Relaxed structures from a DFT study of these cases:
- an O vacancy with added N near the interface of amorphous Al2O3 on bixbyite In2O3(001)
- an O vacancy near the interface of amorphous Al2O3 on bixbyite In2O3(001)

They can include metastable forms and reference structures, such as a clean host or a free molecule. Learned potentials proposed many of the starting structures, and made any amorphous part.

A periodic cell (Al44In48NO137, charge +1), relaxed in r2SCAN:
230
Lattice="10.1571 0 0 0 10.1571 0 0 0 26.5713" pbc="T T T"
O 6.562 4.115 0.052
O 2.009 4.519 0.214
O 3.893 9.466 0.33
In 2.67 7.777 0.955
In 7.903 2.715 1.111
In 0.119 4.971 1.069
In 0.21 9.829 1.065
In 5.297 0.574 1.25
In 2.72 2.786 1.232
In 7.612 7.762 1.168
In 5.34 5.452 1.258
O 9.32 1.256 2.071
O 1.214 6.443 2.127
O 6.315 9.108 2.137
O 4.222 4.03 2.209
O 4.006 6.8 2.335
O 1.726 9.173 2.403
O 3.674 1.339 2.541
O 8.757 4.151 2.465
O 6.79 6.341 2.522
O 9.084 8.673 2.472
O 6.517 1.763 2.602
O 1.374 3.654 2.642
In 7.831 0.139 3.327
In 2.67 5.253 3.321
In 9.989 2.687 3.677
In 0.49 7.768 3.655
In 5.524 7.769 3.68
In 4.93 2.681 3.766
In 2.672 0.16 3.992
In 7.8 5.231 4.059
O 1.36 1.718 4.817
O 6.454 3.686 4.821
O 9.111 6.817 4.795
O 4.006 8.731 4.755
O 8.755 1.284 4.856
O 3.667 4.143 4.893
O 1.735 6.365 4.873
O 6.797 9.201 4.851
O 9.219 4.039 5.248
O 6.327 6.445 5.233
O 1.257 9.121 5.202
O 4.106 1.341 5.272
In 0.162 0.504 6.222
In 2.694 2.711 6.226
In 7.787 2.705 6.232
In 5.229 4.907 6.242
In 0.163 5.592 6.224
In 2.677 7.785 6.22
In 7.763 7.787 6.212
In 5.234 9.973 6.214
O 6.347 1.369 7.178
O 1.275 4.053 7.2
O 4.104 6.446 7.193
O 9.192 9.126 7.173
O 8.738 6.365 7.549
O 3.647 9.213 7.542
O 1.725 1.285 7.575
O 9.124 1.734 7.635
O 6.807 4.132 7.554
O 1.343 6.824 7.644
O 6.417 8.756 7.622
O 4.033 3.669 7.665
In 7.761 0.172 8.403
In 2.689 5.248 8.433
In 0.507 2.707 8.762
In 5.577 2.707 8.775
In 4.87 7.799 8.752
In 9.955 7.789 8.761
In 2.683 0.171 9.106
In 7.776 5.251 9.091
O 6.421 6.83 9.835
O 6.796 1.283 9.942
O 4.021 1.738 9.927
O 9.121 3.666 9.863
O 1.334 8.762 9.889
O 8.728 9.219 9.936
O 1.721 4.131 9.981
O 3.639 6.387 9.962
O 6.373 4.068 10.301
O 9.199 6.441 10.33
O 4.094 9.156 10.318
O 1.256 1.367 10.354
In 5.198 0.537 11.327
In 2.686 2.684 11.345
In 7.788 2.714 11.275
In 0.145 4.882 11.297
In 5.252 5.608 11.275
In 2.686 7.824 11.298
In 7.729 7.798 11.275
In 0.124 10 11.304
O 4.145 4.036 12.171
O 6.286 9.137 12.238
O 1.238 6.431 12.34
O 9.182 1.37 12.377
O 6.428 1.818 12.64
O 8.758 4.12 12.633
O 6.804 6.372 12.605
O 9.096 8.767 12.649
O 4.03 6.878 12.683
O 1.685 9.192 12.667
O 3.628 1.306 12.848
O 1.363 3.65 12.753
In 7.676 0.137 13.432
In 2.739 5.272 13.377
In 0.409 7.746 13.792
In 4.927 2.74 13.859
In 9.998 2.724 13.91
In 5.515 7.753 13.921
In 7.869 5.31 14.135
In 2.57 0.066 14.282
O 3.839 4.27 14.816
O 8.923 6.989 14.885
O 6.987 8.958 14.887
O 4.161 9.038 15.008
O 1.066 1.404 15.082
O 6.718 3.573 15.089
O 8.684 1.124 15.21
O 5.81 1.236 15.216
O 2.13 6.289 15.249
O 9.332 4.166 15.322
O 6.129 6.166 15.259
O 1.104 8.893 15.458
Al 7.259 2.004 15.794
Al 7.993 8.073 15.968
Al 4.778 0.135 16.096
Al 10.134 0.173 16.094
Al 6.032 4.75 16.248
O 3.349 1.168 16.272
Al 3.053 4.936 16.282
O 1.599 3.866 16.394
Al 1.92 2.092 16.725
Al 0.061 4.775 16.69
Al 1.662 7.325 16.654
O 9.129 9.064 16.94
O 4.639 4.117 17.121
O 0.091 6.509 17.178
O 7.461 4.875 17.398
O 7.054 7.603 17.375
O 0.636 1.074 17.533
O 7.318 2.058 17.569
O 5.566 9.888 17.598
O 2.816 6.114 17.654
O 1.45 8.499 18.035
O 9.777 3.96 18.308
Al 8.011 3.482 18.418
Al 7.581 6.314 18.411
Al 9.853 8.134 18.376
O 2.472 2.813 18.454
Al 4.19 3.216 18.552
Al 5.844 8.29 18.591
Al 6.515 0.803 18.71
O 4.131 7.982 18.992
Al 0.749 0.689 19.272
Al 1.124 3.632 19.345
O 5.027 1.83 19.391
Al 3.353 6.227 19.404
O 6.21 6.596 19.425
Al 2.588 8.713 19.359
O 8.899 6.929 19.46
O 6.818 9.397 19.61
O 9.735 9.512 19.633
O 6.943 3.906 19.735
O 4.298 4.58 19.655
O 2.464 0.27 19.756
O 7.699 1.416 20.059
N 0.236 2.241 20.184
O 1.929 4.878 20.32
O 2.086 7.327 20.313
Al 5.915 5.301 20.594
Al 8.234 9.815 20.681
Al 3.916 1.014 20.767
Al 6.455 2.557 20.905
O 4.269 6.261 21.237
Al 8.536 6.763 21.259
Al 3.646 4.261 21.419
O 3.065 2.479 21.501
Al 9.218 2.26 21.638
O 5.511 1.216 21.738
Al 1.634 6.187 21.661
O 5.411 3.934 21.785
O 7.269 5.663 21.767
O 7.882 8.347 21.814
O 3.723 9.488 21.775
O 10.021 6.085 22.006
O 9.119 0.517 22.07
O 7.708 2.937 22.122
Al 3.97 7.721 22.202
O 0.117 3.353 22.622
Al 1.82 2.83 22.837
O 2.502 4.662 22.774
O 1.474 0.949 22.924
O 2.374 7.358 22.878
Al 6.878 4.219 23.079
Al 2.92 10.141 23.205
Al 10.152 0.055 23.419
Al 9.895 4.956 23.428
Al 6.944 8.288 23.364
Al 5.722 1.179 23.482
O 5.204 7.757 23.506
O 0.071 8.543 23.962
O 6.897 10.02 23.995
O 4.102 0.902 24.126
O 6.134 2.737 24.157
O 8.355 4.663 24.177
O 6.041 5.387 24.172
O 7.904 7.322 24.461
O 1.728 3.085 24.621
O 0.822 5.843 24.568
Al 1.721 7.71 24.56
O 2.454 9.364 24.667
O 9.509 1.041 24.809
Al 4.818 6.464 24.906
Al 2.338 4.845 25.061
Al 7.926 0.358 25.386
O 4.145 4.597 25.356
Al 7.433 5.726 25.352
O 3.118 6.82 25.427
Al 9.409 7.745 25.406
Al 0.499 2.234 25.582
Al 5.304 3.259 25.604
Al 3.232 0.473 25.752
O 5.998 6.761 26.297
O 0.858 8.056 26.324
O 8.588 9.14 26.311
O 4.246 2.014 26.438
O 6.946 1.228 26.498
O 9.628 3.253 26.534
O 1.612 1.164 26.552
O 8.777 6.326 26.567

A periodic cell (Al44In48NO137, charge +3), relaxed in r2SCAN:
230
Lattice="10.1571 0 0 0 10.1571 0 0 0 26.5713" pbc="T T T"
O 8.791 6.348 0.029
O 6.447 4.102 0.111
O 3.789 9.577 0.298
In 2.659 7.909 1.031
In 7.771 2.694 1.142
In 0.008 4.906 1.121
In 0.132 9.873 1.062
In 5.233 0.591 1.24
In 2.639 2.749 1.201
In 7.569 7.782 1.178
In 5.333 5.478 1.316
O 1.209 6.428 2.046
O 9.266 1.264 2.076
O 6.253 9.122 2.14
O 4.104 4.061 2.16
O 3.981 6.84 2.348
O 1.655 9.235 2.413
O 3.6 1.357 2.526
O 8.67 4.124 2.502
O 9.042 8.681 2.474
O 6.438 1.758 2.619
O 1.299 3.669 2.593
O 6.774 6.364 2.554
In 7.776 0.137 3.341
In 2.621 5.259 3.315
In 0.446 7.761 3.638
In 9.939 2.686 3.688
In 5.495 7.783 3.707
In 4.859 2.705 3.755
In 2.63 0.177 4.017
In 7.758 5.232 4.093
O 1.319 1.733 4.82
O 6.401 3.683 4.826
O 1.688 6.375 4.846
O 9.081 6.816 4.799
O 3.964 8.744 4.764
O 8.713 1.278 4.861
O 3.619 4.15 4.883
O 6.762 9.2 4.869
O 1.216 9.118 5.198
O 4.073 1.347 5.268
O 9.182 4.034 5.264
O 6.292 6.447 5.256
In 0.128 0.5 6.224
In 2.661 2.708 6.234
In 7.75 2.696 6.235
In 5.195 4.902 6.248
In 0.134 5.586 6.226
In 2.643 7.786 6.216
In 7.736 7.783 6.226
In 5.198 9.976 6.226
O 6.318 1.361 7.191
O 1.248 4.049 7.205
O 4.069 6.441 7.196
O 9.169 9.117 7.185
O 1.704 1.269 7.579
O 9.098 1.725 7.638
O 6.779 4.123 7.562
O 8.715 6.359 7.558
O 1.321 6.815 7.637
O 6.392 8.752 7.637
O 3.624 9.2 7.552
O 4.01 3.66 7.664
In 7.744 0.162 8.408
In 2.667 5.239 8.432
In 0.493 2.687 8.764
In 5.556 2.697 8.778
In 4.851 7.781 8.757
In 9.945 7.779 8.763
In 2.667 0.149 9.115
In 7.762 5.233 9.094
O 6.406 6.81 9.847
O 4.016 1.719 9.932
O 9.109 3.65 9.867
O 1.328 8.73 9.909
O 8.72 9.208 9.944
O 6.783 1.266 9.952
O 1.727 4.105 9.98
O 3.632 6.357 9.975
O 6.358 4.046 10.314
O 9.192 6.424 10.334
O 4.085 9.129 10.334
O 1.253 1.346 10.361
In 5.198 0.51 11.331
In 2.697 2.659 11.347
In 7.779 2.69 11.279
In 0.151 4.864 11.281
In 5.238 5.578 11.285
In 2.688 7.784 11.317
In 7.727 7.786 11.261
In 0.126 9.978 11.308
O 4.165 4.009 12.257
O 6.288 9.108 12.259
O 9.177 1.339 12.381
O 1.238 6.394 12.368
O 8.772 4.088 12.629
O 6.817 6.354 12.603
O 6.431 1.793 12.658
O 1.355 3.619 12.714
O 4.027 6.811 12.716
O 9.088 8.746 12.658
O 1.69 9.163 12.683
O 3.653 1.257 12.836
In 7.674 0.109 13.447
In 2.72 5.202 13.414
In 0.407 7.734 13.785
In 4.909 2.692 13.9
In 10.02 2.688 13.878
In 5.557 7.708 13.902
In 7.927 5.305 14.1
In 2.644 0.008 14.275
O 3.487 3.921 14.916
O 8.965 6.959 14.925
O 6.995 8.945 14.95
O 4.222 8.935 15.009
O 1.153 1.442 15.076
O 6.765 3.58 15.083
O 8.751 1.114 15.207
O 5.879 1.205 15.21
O 9.421 4.151 15.312
O 2.172 6.23 15.276
O 6.194 6.151 15.265
O 1.156 8.872 15.46
Al 7.318 2.011 15.755
Al 8.038 8.054 15.999
Al 4.916 0.018 16.065
Al 0.035 0.173 16.068
O 3.436 1.008 16.181
Al 6.217 4.776 16.293
Al 3.068 4.944 16.328
Al 2.085 2.034 16.64
Al 1.736 7.338 16.638
Al 10.053 4.806 16.784
O 1.545 3.972 16.868
O 9.198 9.063 16.953
O 4.765 4.209 17.076
O 0.149 6.526 17.266
O 7.643 4.855 17.444
O 0.741 1.087 17.486
O 7.31 2.076 17.519
O 7.174 7.556 17.461
O 2.924 6.195 17.637
O 5.677 9.851 17.628
O 1.529 8.536 18.048
O 2.806 2.634 18.31
Al 9.938 8.042 18.346
O 9.754 3.881 18.423
Al 4.441 3.216 18.481
Al 7.66 6.26 18.527
Al 8.036 3.356 18.562
Al 5.955 8.285 18.646
Al 6.649 0.811 18.675
Al 1.424 3.729 18.824
O 4.245 7.958 19.05
Al 0.921 0.5 19.117
O 5.216 1.836 19.4
Al 3.382 6.177 19.396
Al 2.696 8.646 19.371
O 6.32 6.655 19.549
O 4.382 4.558 19.616
O 8.987 6.899 19.579
O 9.854 9.438 19.616
O 2.597 0.212 19.71
O 6.899 4.002 19.738
O 6.978 9.477 19.653
O 7.932 1.75 19.871
N 0.766 2.281 19.949
O 2.007 4.9 20.038
O 2.13 7.315 20.349
Al 4.033 0.948 20.71
Al 5.92 5.342 20.666
Al 8.41 9.364 20.686
Al 6.386 2.651 20.894
O 0.299 2.696 21.14
O 4.274 6.209 21.242
Al 3.676 4.168 21.312
Al 8.834 1.918 21.386
O 3.124 2.376 21.393
Al 8.624 6.534 21.368
Al 1.678 6.069 21.614
O 5.605 1.197 21.704
O 5.392 3.91 21.807
O 7.289 5.55 21.838
O 3.764 9.457 21.768
O 7.948 8.127 21.87
O 9.091 0.316 21.96
O 10.101 5.825 22.103
O 7.723 2.903 22.164
Al 3.957 7.675 22.216
Al 1.721 2.776 22.526
O 2.362 4.51 22.487
O 1.428 0.965 22.863
O 2.399 7.229 22.916
Al 2.926 0.049 23.123
Al 6.94 4.216 23.168
Al 10.118 0.057 23.42
Al 6.939 8.229 23.395
Al 5.717 1.198 23.47
O 5.204 7.697 23.509
Al 10.049 4.948 23.72
O 0.651 3.288 23.903
O 0.086 8.558 23.946
O 4.045 1.037 24.036
O 6.847 9.984 23.964
O 6.143 2.741 24.178
O 8.431 4.669 24.236
O 6.109 5.362 24.246
O 7.942 7.335 24.497
Al 1.727 7.808 24.549
O 2.506 9.399 24.57
O 9.371 1.042 24.718
O 0.885 6.032 24.719
Al 4.867 6.428 24.919
O 4.037 4.673 25.287
Al 7.848 0.336 25.383
Al 0.267 2.382 25.448
Al 2.392 5.267 25.41
Al 7.468 5.754 25.371
Al 9.434 7.777 25.447
Al 5.23 3.349 25.562
O 3.148 6.927 25.561
Al 3.182 0.575 25.676
O 1.547 1.338 26.262
O 6.008 6.776 26.327
O 0.871 8.203 26.33
O 8.562 9.154 26.315
O 4.19 2.075 26.385
O 6.868 1.175 26.508
O 9.397 3.247 26.528
O 1.687 4.182 26.53

A periodic cell (Al44In48NO137, charge +1), relaxed in r2SCAN:
230
Lattice="10.1571 0 0 0 10.1571 0 0 0 26.5713" pbc="T T T"
O 8.819 6.343 0.004
O 6.45 4.061 0.131
O 1.793 4.292 0.062
O 3.824 9.572 0.353
In 2.683 7.888 1.02
In 7.81 2.695 1.137
In 0.047 4.925 1.119
In 0.165 9.868 1.056
In 2.672 2.763 1.214
In 7.596 7.773 1.153
In 5.272 0.601 1.252
In 5.356 5.471 1.292
O 9.297 1.258 2.083
O 1.222 6.439 2.079
O 6.289 9.115 2.133
O 4.142 4.068 2.185
O 4.007 6.834 2.342
O 1.682 9.232 2.418
O 3.63 1.366 2.541
O 8.698 4.132 2.501
O 6.796 6.362 2.538
O 9.063 8.675 2.467
O 6.473 1.758 2.632
O 1.328 3.667 2.623
In 7.807 0.132 3.335
In 2.644 5.262 3.319
In 0.467 7.769 3.642
In 9.958 2.69 3.69
In 5.516 7.785 3.692
In 4.884 2.708 3.762
In 2.648 0.181 4.015
In 7.776 5.237 4.085
O 1.335 1.733 4.825
O 6.42 3.691 4.824
O 9.096 6.822 4.795
O 3.984 8.745 4.756
O 8.729 1.283 4.86
O 3.637 4.154 4.893
O 1.708 6.378 4.856
O 6.779 9.204 4.86
O 6.307 6.451 5.244
O 1.233 9.124 5.201
O 4.086 1.352 5.273
O 9.195 4.04 5.264
In 0.14 0.505 6.227
In 2.674 2.716 6.238
In 7.761 2.703 6.237
In 0.145 5.595 6.228
In 2.657 7.791 6.219
In 7.747 7.788 6.223
In 5.213 9.98 6.221
In 5.209 4.909 6.252
O 6.327 1.369 7.183
O 1.258 4.056 7.202
O 4.081 6.449 7.189
O 9.177 9.123 7.176
O 8.722 6.363 7.549
O 3.631 9.213 7.542
O 1.71 1.281 7.577
O 9.106 1.731 7.635
O 6.789 4.132 7.555
O 1.327 6.824 7.638
O 6.399 8.758 7.625
O 4.017 3.669 7.669
In 7.747 0.168 8.409
In 2.671 5.248 8.438
In 0.494 2.7 8.766
In 5.561 2.705 8.783
In 4.857 7.794 8.755
In 9.943 7.786 8.767
In 2.67 0.163 9.111
In 7.767 5.244 9.094
O 6.412 6.823 9.83
O 6.784 1.276 9.945
O 4.011 1.725 9.926
O 9.109 3.657 9.858
O 1.327 8.752 9.891
O 8.719 9.213 9.937
O 1.712 4.12 9.98
O 3.631 6.38 9.959
O 6.366 4.058 10.301
O 9.192 6.431 10.326
O 4.086 9.147 10.319
O 1.245 1.356 10.356
In 5.193 0.522 11.333
In 2.681 2.669 11.347
In 7.782 2.7 11.277
In 0.137 4.87 11.297
In 5.245 5.599 11.275
In 2.681 7.813 11.304
In 7.725 7.789 11.275
In 0.12 9.986 11.312
O 4.144 4.018 12.162
O 6.283 9.123 12.244
O 1.235 6.417 12.332
O 9.176 1.354 12.382
O 6.427 1.798 12.644
O 8.751 4.104 12.617
O 6.803 6.358 12.596
O 9.095 8.753 12.648
O 1.36 3.632 12.749
O 4.03 6.862 12.68
O 1.682 9.179 12.673
O 3.63 1.288 12.85
In 7.676 0.113 13.446
In 2.737 5.253 13.366
In 0.405 7.726 13.799
In 4.935 2.718 13.863
In 9.996 2.702 13.906
In 5.526 7.731 13.924
In 7.877 5.303 14.124
In 2.582 0.042 14.29
O 3.843 4.245 14.801
O 8.931 6.967 14.879
O 6.985 8.944 14.911
O 4.166 8.995 15.012
O 1.074 1.391 15.098
O 6.739 3.546 15.096
O 8.698 1.106 15.217
O 5.816 1.213 15.223
O 6.128 6.141 15.249
O 2.115 6.255 15.229
O 9.36 4.177 15.276
O 1.131 8.878 15.463
Al 7.266 1.974 15.799
Al 8.018 8.052 15.963
Al 4.803 0.086 16.094
Al 10.152 0.159 16.114
Al 6.045 4.732 16.242
O 3.365 1.118 16.256
Al 3.075 4.91 16.267
O 1.617 3.853 16.402
Al 0.085 4.808 16.631
Al 1.71 7.319 16.633
Al 1.945 2.062 16.709
O 9.161 9.04 16.944
O 4.66 4.074 17.107
O 0.142 6.52 17.19
O 7.455 4.86 17.395
O 7.112 7.561 17.39
O 0.661 1.061 17.565
O 7.35 2.009 17.579
O 2.877 6.108 17.609
O 5.586 9.837 17.605
O 1.517 8.47 18.041
O 9.773 3.967 18.195
Al 9.918 8.066 18.35
O 2.517 2.756 18.411
Al 8.036 3.47 18.37
Al 7.643 6.278 18.431
Al 4.226 3.158 18.531
Al 5.876 8.22 18.585
Al 6.553 0.746 18.712
O 4.178 7.902 19.009
Al 1.127 3.644 19.176
Al 0.84 0.631 19.29
O 5.082 1.78 19.385
Al 3.325 6.133 19.384
O 6.272 6.548 19.445
Al 2.652 8.651 19.366
O 8.973 6.861 19.502
O 6.849 9.33 19.603
O 9.793 9.454 19.609
O 6.998 3.84 19.735
O 4.333 4.507 19.654
O 2.542 0.209 19.756
O 7.716 1.349 20.091
N 0.287 2.266 20.105
O 1.9 4.928 20.104
O 2.152 7.319 20.383
Al 5.973 5.261 20.607
Al 3.99 0.941 20.743
Al 8.28 9.604 20.651
Al 6.443 2.531 20.919
Al 8.965 1.987 21.273
O 4.306 6.166 21.257
Al 8.638 6.614 21.312
O 3.161 2.4 21.45
Al 3.746 4.178 21.408
O 0.36 2.839 21.531
Al 1.688 6.071 21.637
O 5.553 1.162 21.739
O 5.474 3.88 21.799
O 7.335 5.565 21.774
O 7.938 8.211 21.811
O 3.769 9.435 21.789
O 9.16 0.374 21.981
O 7.765 2.858 22.141
O 10.107 5.897 22.115
Al 3.983 7.651 22.19
Al 1.777 2.758 22.594
O 2.423 4.547 22.564
O 2.438 7.231 22.934
O 1.518 0.947 22.987
Al 7.004 4.194 23.108
Al 2.986 0.002 23.185
Al 6.973 8.237 23.348
Al 10.15 0.083 23.4
Al 5.753 1.182 23.481
O 5.241 7.681 23.489
Al 10.103 4.94 23.691
O 0.144 8.587 23.968
O 6.878 9.972 23.975
O 4.104 0.999 24.096
O 0.807 3.341 24.055
O 6.193 2.719 24.184
O 8.485 4.649 24.208
O 6.166 5.339 24.213
O 7.989 7.341 24.452
Al 1.771 7.795 24.553
O 2.591 9.353 24.64
O 0.896 6.048 24.724
O 9.41 1.038 24.75
Al 4.905 6.398 24.876
O 4.071 4.635 25.223
Al 2.417 5.229 25.346
Al 7.525 5.767 25.305
Al 7.883 0.324 25.378
Al 9.48 7.773 25.42
Al 0.298 2.353 25.466
Al 5.263 3.329 25.545
O 3.189 6.886 25.556
Al 3.224 0.556 25.712
O 1.585 1.335 26.312
O 6.046 6.752 26.296
O 8.593 9.135 26.307
O 4.225 2.071 26.411
O 0.9 8.191 26.354
O 6.92 1.154 26.528
O 9.467 3.246 26.562

A periodic cell (Al44In48NO137, charge +2, net moment 1 μB), relaxed in r2SCAN:
230
Lattice="10.1571 0 0 0 10.1571 0 0 0 26.5713" pbc="T T T"
O 1.773 4.343 0.049
O 6.462 4.169 0.105
O 8.809 6.411 0.06
O 3.811 9.671 0.301
In 2.7 7.982 1.039
In 7.807 2.753 1.12
In 0.037 4.966 1.135
In 0.144 9.919 1.075
In 5.266 0.67 1.227
In 2.665 2.814 1.194
In 7.58 7.84 1.178
In 5.348 5.537 1.321
O 9.281 1.31 2.078
O 1.222 6.493 2.069
O 6.259 9.175 2.137
O 4.13 4.12 2.175
O 3.996 6.892 2.358
O 1.671 9.286 2.414
O 3.615 1.409 2.522
O 8.685 4.168 2.496
O 9.052 8.729 2.486
O 6.462 1.816 2.615
O 1.317 3.706 2.614
O 6.793 6.414 2.556
In 7.776 0.179 3.338
In 2.633 5.298 3.318
In 0.448 7.791 3.645
In 9.952 2.715 3.687
In 5.508 7.82 3.708
In 4.864 2.736 3.754
In 2.644 0.208 4.014
In 7.756 5.252 4.09
O 1.319 1.743 4.821
O 6.405 3.701 4.825
O 9.083 6.83 4.797
O 3.964 8.761 4.765
O 8.721 1.298 4.857
O 3.616 4.166 4.889
O 1.686 6.388 4.855
O 6.769 9.222 4.868
O 1.223 9.133 5.195
O 4.078 1.363 5.265
O 9.175 4.045 5.26
O 6.286 6.46 5.251
In 0.122 0.499 6.219
In 2.656 2.711 6.233
In 7.744 2.698 6.233
In 0.129 5.589 6.223
In 2.636 7.788 6.219
In 7.731 7.785 6.222
In 5.191 9.979 6.228
In 5.192 4.906 6.251
O 6.316 1.354 7.179
O 1.23 4.037 7.2
O 4.056 6.434 7.191
O 9.167 9.108 7.183
O 3.617 9.192 7.548
O 1.695 1.259 7.576
O 9.084 1.712 7.633
O 6.764 4.111 7.557
O 8.697 6.343 7.551
O 1.309 6.805 7.638
O 6.381 8.738 7.631
O 3.998 3.651 7.665
In 7.738 0.137 8.403
In 2.645 5.217 8.427
In 0.478 2.659 8.761
In 5.534 2.668 8.769
In 9.912 7.748 8.765
In 4.845 7.757 8.75
In 2.636 0.114 9.109
In 7.746 5.206 9.09
O 6.388 6.778 9.848
O 6.757 1.223 9.931
O 3.994 1.664 9.91
O 9.087 3.604 9.869
O 1.299 8.697 9.893
O 1.697 4.065 9.974
O 3.619 6.315 9.959
O 8.682 9.158 9.955
O 6.349 4.006 10.298
O 9.164 6.378 10.332
O 4.057 9.081 10.323
O 1.209 1.292 10.369
In 5.193 0.444 11.303
In 2.666 2.6 11.32
In 7.752 2.635 11.26
In 0.112 4.809 11.279
In 5.229 5.538 11.272
In 2.653 7.724 11.279
In 7.699 7.721 11.294
In 0.08 9.906 11.317
O 4.132 3.942 12.157
O 1.209 6.328 12.318
O 6.25 9.044 12.283
O 9.11 1.255 12.38
O 6.416 1.726 12.621
O 8.732 4.038 12.642
O 6.781 6.274 12.63
O 1.341 3.55 12.731
O 4.004 6.791 12.693
O 9.062 8.665 12.69
O 1.631 9.041 12.661
O 3.632 1.188 12.813
In 2.725 5.159 13.332
In 7.624 0.011 13.502
In 4.931 2.621 13.83
In 9.952 2.607 13.815
In 0.354 7.588 13.806
In 5.516 7.625 13.947
In 7.833 5.198 14.164
In 2.63 10.023 14.176
O 3.767 4.066 14.797
O 1.078 1.221 14.867
O 8.902 6.824 14.95
O 6.973 8.808 14.981
O 4.179 8.934 15.039
O 6.677 3.497 15.078
O 5.915 1.106 15.151
O 2.049 6.114 15.168
O 8.731 0.957 15.279
O 6.072 6.055 15.315
O 9.31 3.913 15.37
O 1.141 8.736 15.492
Al 7.328 1.954 15.748
Al 4.851 0.057 16.063
Al 7.957 7.886 16.059
Al 0.001 10.13 16.114
O 3.436 1.153 16.168
Al 1.919 1.971 16.249
Al 3.049 4.81 16.219
Al 6.01 4.634 16.303
O 1.633 3.708 16.491
Al 1.701 7.183 16.595
Al 0.024 4.579 16.723
O 9.188 8.858 17.019
O 4.579 4.012 17.189
O 0.157 6.299 17.196
O 0.882 0.996 17.387
O 7.434 4.791 17.419
O 7.271 2.066 17.499
O 2.909 6.052 17.476
O 7.054 7.464 17.535
O 5.6 9.894 17.626
O 1.516 8.172 18.15
Al 9.918 7.74 18.33
O 9.737 3.775 18.359
Al 7.965 3.39 18.511
Al 6.526 0.893 18.639
Al 7.428 6.105 18.637
Al 5.855 8.308 18.646
Al 4.101 3.297 18.713
O 2.321 2.792 18.886
O 4.119 7.923 18.878
Al 1.666 1.113 18.959
Al 3.183 6.259 19.224
O 5.226 2.044 19.447
Al 2.613 8.779 19.449
O 3.169 0.339 19.473
Al 0.964 3.877 19.484
O 8.904 6.725 19.543
O 6.898 9.595 19.647
O 6.229 6.795 19.721
O 9.785 9.178 19.741
O 7.95 1.909 19.841
O 6.998 4.259 19.769
O 4.1 4.7 19.782
O 1.579 5.426 19.898
N 0.835 9.827 19.911
O 2.566 7.449 20.645
Al 4.24 1.015 20.807
Al 8.267 9.541 20.753
Al 6.565 2.758 20.895
O 0.467 2.877 20.92
Al 5.975 5.513 20.896
Al 9.062 2.127 21.254
Al 8.646 6.636 21.371
O 3.289 2.415 21.553
Al 3.869 4.293 21.601
O 5.818 1.246 21.711
O 4.474 6.099 21.734
Al 1.67 6.2 21.655
O 5.571 3.914 21.841
O 3.813 9.578 21.81
O 9.113 0.485 21.889
O 7.928 8.232 21.874
O 7.37 5.668 21.98
O 7.922 3.034 22.134
O 10.106 5.984 22.165
Al 3.901 7.72 22.199
O 2.282 4.582 22.298
Al 1.663 2.83 22.359
O 1.421 1.039 22.819
O 2.4 7.275 23.039
Al 2.954 0.197 23.127
Al 7.074 4.246 23.215
Al 10.114 0.141 23.367
Al 6.938 8.274 23.426
Al 5.81 1.242 23.484
O 5.202 7.814 23.559
Al 10.084 5.029 23.74
O 0.718 3.377 23.878
O 0.09 8.655 23.95
O 6.916 10.029 23.983
O 4.139 1.101 24.053
O 6.252 2.782 24.186
O 8.493 4.715 24.315
O 6.148 5.363 24.291
O 7.962 7.375 24.51
Al 1.75 7.939 24.596
O 2.516 9.533 24.57
O 9.404 1.109 24.704
O 0.868 6.123 24.779
Al 4.888 6.496 24.868
O 3.998 4.732 25.114
Al 7.905 0.385 25.391
Al 0.302 2.441 25.399
Al 2.4 5.383 25.43
Al 7.489 5.804 25.41
Al 9.464 7.818 25.44
Al 5.258 3.472 25.489
O 3.184 7.012 25.62
Al 3.234 0.678 25.671
O 1.606 1.457 26.24
O 6.016 6.825 26.325
O 0.901 8.286 26.335
O 8.599 9.198 26.323
O 4.245 2.188 26.374
O 6.926 1.215 26.521
O 9.475 3.292 26.538
